Relaxed surfaces of NiPt (P4/mmm)

Miller indices refer to the conventional cell with roughly a = 2.7 Å, c = 3.6 Å. A slab's termination, or an adsorbate's site, needn't be the most stable one. Unless it was free, the lattice is the bulk crystal's, which may come from another functional.

A (101) slab with O added as an adsorbate (Ni16OPt16, net moment 17.9 μB), relaxed in RPBE with the first 16 atoms held:
33
Lattice="5.4758 4.5719 0 -5.4758 4.5719 0 0 0 20.798" pbc="T T F"
Ni -2.738 2.89 5.912
Ni 0 2.89 5.912
Ni 2.738 2.89 5.912
Pt -4.107 5.207 5.872
Pt -1.369 5.207 5.872
Pt 1.369 5.207 5.872
Pt 4.107 5.207 5.872
Ni 0 7.462 5.912
Ni 0 1.279 8.052
Pt -4.107 3.567 8.075
Pt -1.369 3.567 8.075
Pt 1.369 3.567 8.075
Pt 4.107 3.567 8.075
Ni -2.738 5.851 8.052
Ni 0 5.851 8.052
Ni 2.738 5.851 8.052
Pt 1.369 1.929 10.245
Pt -1.385 1.957 10.246
Ni -2.739 4.238 10.24
Ni 0 4.225 10.226
Ni 2.738 4.225 10.226
Pt -1.353 6.529 10.246
Pt 1.369 6.513 10.222
Ni 0.002 8.81 10.24
Ni -0.014 2.585 12.387
Ni 2.752 2.585 12.387
Pt 1.369 4.778 12.391
Pt -1.333 4.853 12.402
Pt 4.071 4.853 12.402
Ni -2.736 2.565 12.491
Pt -4.107 4.942 12.465
Ni -0.002 7.136 12.491
O 1.369 7.795 13.572
